Relaxed crystal structures

CoFeCl4 (Imma), relaxed in r2SCAN+rVV10:
{"group": "Imma", "cell": {"a": 7.015, "b": 7.158, "c": 9.89}, "sites": [["Fe", "4a", 0, 0, 0], ["Co", "4c", 0.25, 0.25, 0.25], ["Cl", "8h", 0, 0.0111, 0.2457], ["Cl", "8i", 0.2413, 0.25, 0.0055]]}

NiFeCl4 (Imma), relaxed in r2SCAN+rVV10:
{"group": "Imma", "cell": {"a": 6.93, "b": 7.047, "c": 10.012}, "sites": [["Fe", "4a", 0, 0, 0], ["Ni", "4c", 0.25, 0.25, 0.25], ["Cl", "8h", 0, 0.0153, 0.2459], ["Cl", "8i", 0.2459, 0.25, 0.0089]]}

LiFe2Cl6 (Fdd2), relaxed in r2SCAN+rVV10:
{"group": "Fdd2", "cell": {"a": 7.074, "b": 10.038, "c": 20.996}, "sites": [["Fe", "8a", 0, 0, 0], ["Fe", "8a", 0, 0, 0.1562], ["Li", "8a", 0, 0, 0.328], ["Cl", "16b", 0.2457, -0.0026, 0.0782], ["Cl", "16b", 0.9953, 0.2362, 0.9923], ["Cl", "16b", 0.0022, 0.2354, 0.1638]]}

Cs2MnFeCl6 (C2/m), relaxed in r2SCAN+rVV10:
{"group": "C2/m", "cell": {"a": 12.38, "b": 7.198, "c": 12.443, "beta": 109.88}, "sites": [["Cs", "4i", 0.1242, 0, 0.3776], ["Cs", "4i", 0.2916, 0, 0.871], ["Fe", "2a", 0, 0, 0], ["Fe", "2d", 0, 0.5, 0.5], ["Mn", "4i", 0.4143, 0, 0.2398], ["Cl", "4i", 0.6185, 0, 0.3757], ["Cl", "8j", 0.3776, 0.2374, 0.374], ["Cl", "4i", 0.2006, 0, 0.1209], ["Cl", "8j", 0.4563, 0.252, 0.1219]]}

Cs3Fe4F12 (Cm), relaxed in r2SCAN+rVV10:
{"group": "Cm", "cell": {"a": 10.499, "b": 6.214, "c": 10.222, "beta": 110.35}, "sites": [["Cs", "2a", 0.1253, 0, 0.3882], ["Cs", "2a", 0.2802, 0, 0.8405], ["Cs", "2a", 0.7102, 0, 0.1361], ["Fe", "2a", -0.0063, 0, -0.0186], ["Fe", "2a", 0.4988, 0, 0.4929], ["Fe", "2a", 0.403, 0, 0.2115], ["Fe", "2a", 0.5884, 0, 0.7619], ["F", "2a", 0.5999, 0, 0.3602], ["F", "2a", 0.3931, 0, 0.6196], ["F", "4b", 0.3777, 0.2116, 0.3559], ["F", "4b", 0.6165, 0.2153, 0.6228], ["F", "2a", 0.1916, 0, 0.1033], ["F", "2a", 0.7945, 0, 0.8747], ["F", "4b", 0.4487, 0.2463, 0.1094], ["F", "4b", 0.5457, 0.2385, 0.8711]]}

Cs2MnFeCl6 (Amm2), relaxed in r2SCAN+rVV10:
{"group": "Amm2", "cell": {"a": 11.762, "b": 7.185, "c": 12.387}, "sites": [["Cs", "4c", 0.2486, 0, 0], ["Cs", "2a", 0, 0, 0.329], ["Cs", "2b", 0.5, 0, 0.6678], ["Fe", "4c", 0.1296, 0, 0.6621], ["Mn", "4c", 0.3662, 0, 0.3311], ["Cl", "2a", 0, 0, 0.8177], ["Cl", "4d", 0, 0.237, 0.5834], ["Cl", "2b", 0.5, 0, 0.172], ["Cl", "4e", 0.5, 0.2371, 0.4128], ["Cl", "4c", 0.2479, 0, 0.5023], ["Cl", "8f", 0.2478, 0.2524, 0.2497]]}

Cs2MnFeCl6 (P-3m1), relaxed in r2SCAN+rVV10:
{"group": "P-3m1", "cell": {"a": 7.216, "c": 5.951}, "sites": [["Cs", "2d", "1/3", "2/3", 0.7476], ["Fe", "1a", 0, 0, 0], ["Mn", "1b", 0, 0, 0.5], ["Cl", "6i", 0.1602, 0.8398, 0.2429]]}
